Relaxed structures: Fm-3m Au(111) on Pnma SrCaGe(100)

6 cells of Au(111) on 1 of SrCaGe(100), with [1-21] along [010]; the film is strained by +4.5% and −2.2% in the plane and −1.5% along its normal. The learned potential PET-MAD placed the film on the substrate, for up to three pairs of terminations. DFT then relaxed up to 6 Å on each side of the interface, with the rest of the substrate held and the rest of the film rigid, and the same atoms of each slab alone.

The strained slab of Fm-3m Au(111) alone (Au30), relaxed in r2SCAN+rVV10:
30
Lattice="4.9227 0 0 0 9.1155 0 0 0 23.04" pbc="T T F"
Au 3.804 1.168 6.838
Au 1.342 2.688 6.838
Au 3.804 4.207 6.838
Au 1.342 5.726 6.838
Au 3.804 7.246 6.838
Au 1.342 8.765 6.838
Au 0.597 1.166 9.19
Au 3.058 2.686 9.19
Au 0.597 4.205 9.19
Au 3.058 5.724 9.19
Au 0.597 7.243 9.19
Au 3.058 8.763 9.19
Au 2.312 1.165 11.521
Au 4.773 2.684 11.521
Au 2.312 4.203 11.521
Au 4.773 5.722 11.521
Au 2.312 7.242 11.521
Au 4.773 8.761 11.521
Au 4.022 1.16 13.852
Au 1.56 2.679 13.852
Au 4.022 4.199 13.852
Au 1.56 5.718 13.852
Au 4.022 7.237 13.852
Au 1.56 8.757 13.852
Au 0.805 1.153 16.231
Au 3.266 2.672 16.231
Au 0.805 4.192 16.231
Au 3.266 5.711 16.231
Au 0.805 7.23 16.231
Au 3.266 8.749 16.231
